Relaxed structures: Fm-3m Ag(111) on Fm-3m Cu(111)

7 cells of Ag(111) on 9 of Cu(111), with [3-1-2] along [10-1]; the film is strained by −0.9% and −0.9% in the plane and +0.8% along its normal. The learned potential PET-MAD placed the film on the substrate, for up to three pairs of terminations. DFT then relaxed up to 6 Å on each side of the interface, with the rest of the substrate held and the rest of the film rigid, and the same atoms of each slab alone.

The interface (Ag35Cu54), relaxed in r2SCAN+rVV10:
89
Lattice="7.5718 0 0 -3.7859 6.5574 0 0 0 35.84" pbc="T T F"
Cu 1.262 0.724 6.932
Cu 3.786 0.724 6.932
Cu 6.31 0.724 6.932
Cu 0.001 2.909 6.932
Cu 2.524 2.909 6.932
Cu 5.048 2.909 6.932
Cu -1.261 5.095 6.932
Cu 1.262 5.095 6.932
Cu 3.786 5.095 6.932
Cu 0 1.452 8.96
Cu 2.524 1.452 8.96
Cu 5.048 1.452 8.96
Cu -1.262 3.638 8.96
Cu 1.262 3.638 8.96
Cu 3.786 3.638 8.96
Cu -2.524 5.824 8.96
Cu 0 5.824 8.96
Cu 2.524 5.824 8.96
Cu 0.005 0.002 10.992
Cu 2.529 0.002 10.992
Cu 5.053 0.002 10.992
Cu -1.257 2.188 10.992
Cu 1.267 2.188 10.992
Cu 3.791 2.188 10.992
Cu -2.519 4.374 10.992
Cu 0.005 4.374 10.992
Cu 2.529 4.374 10.992
Cu 1.261 0.727 13.049
Cu 6.31 0.737 13.039
Cu 0.003 2.913 13.04
Cu 2.526 2.913 13.035
Cu 5.059 2.918 13.04
Cu 1.264 5.108 13.037
Cu 3.794 5.104 13.036
Cu 3.787 0.736 13.051
Cu -1.253 5.103 13.052
Cu -0.012 1.459 15.107
Cu 2.499 1.457 15.1
Cu 5.048 1.474 15.107
Cu -1.245 3.639 15.108
Cu 3.794 3.636 15.06
Cu 1.253 3.656 15.064
Cu -2.51 5.819 15.106
Cu 0.007 5.855 15.11
Cu 2.535 5.852 15.066
Cu 2.537 4.389 17.026
Cu 5.108 0.031 17.146
Cu 3.71 2.162 17.119
Cu 1.201 2.256 17.127
Cu 5.04 4.302 17.127
Cu 0.012 4.45 17.142
Cu -3.729 6.535 17.14
Cu 2.512 0.006 17.203
Cu 6.298 2.189 17.209
Ag 6.703 0.609 19.451
Ag 1.948 1.529 19.459
Ag 4.634 2.53 19.458
Ag -0.252 3.369 19.454
Ag 2.421 4.343 19.52
Ag -2.459 5.345 19.457
Ag 0.242 6.186 19.454
Ag 5.129 0.914 21.826
Ag 0.268 1.846 21.825
Ag 2.977 2.783 21.845
Ag -1.894 3.73 21.829
Ag 0.801 4.658 21.846
Ag 3.511 5.604 21.842
Ag -1.356 6.534 21.843
Ag 0.805 0.277 24.206
Ag 3.51 1.214 24.206
Ag 6.214 2.151 24.206
Ag 1.346 3.088 24.206
Ag 4.05 4.024 24.206
Ag -0.817 4.961 24.206
Ag 1.887 5.898 24.206
Ag 6.759 0.589 26.574
Ag 1.892 1.525 26.574
Ag 4.596 2.462 26.574
Ag -0.272 3.399 26.574
Ag 2.432 4.336 26.574
Ag -2.435 5.272 26.574
Ag 0.269 6.209 26.574
Ag 5.135 0.902 28.953
Ag 0.267 1.839 28.953
Ag 2.971 2.776 28.953
Ag -1.896 3.713 28.953
Ag 0.808 4.649 28.953
Ag 3.512 5.586 28.953
Ag -1.356 6.523 28.953

The strained slab of Fm-3m Ag(111) alone (Ag35), relaxed in r2SCAN+rVV10:
35
Lattice="7.5718 0 0 -3.7859 6.5574 0 0 0 23.04" pbc="T T F"
Ag 6.757 0.6 6.772
Ag 1.889 1.537 6.772
Ag 4.593 2.474 6.772
Ag -0.274 3.41 6.772
Ag 2.43 4.347 6.772
Ag -2.438 5.284 6.772
Ag 0.266 6.221 6.772
Ag 5.134 0.913 9.152
Ag 0.267 1.849 9.152
Ag 2.971 2.786 9.152
Ag -1.897 3.723 9.152
Ag 0.807 4.66 9.152
Ag 3.512 5.596 9.152
Ag -1.356 6.533 9.152
Ag 0.807 0.288 11.521
Ag 3.511 1.225 11.521
Ag 6.215 2.162 11.521
Ag 1.348 3.099 11.521
Ag 4.052 4.035 11.521
Ag -0.816 4.972 11.521
Ag 1.888 5.909 11.521
Ag 6.761 0.6 13.889
Ag 1.893 1.536 13.889
Ag 4.597 2.473 13.889
Ag -0.27 3.41 13.889
Ag 2.434 4.347 13.889
Ag -2.434 5.284 13.889
Ag 0.27 6.22 13.889
Ag 5.136 0.913 16.268
Ag 0.268 1.85 16.268
Ag 2.972 2.787 16.268
Ag -1.895 3.724 16.268
Ag 0.809 4.66 16.268
Ag 3.513 5.597 16.268
Ag -1.354 6.534 16.268
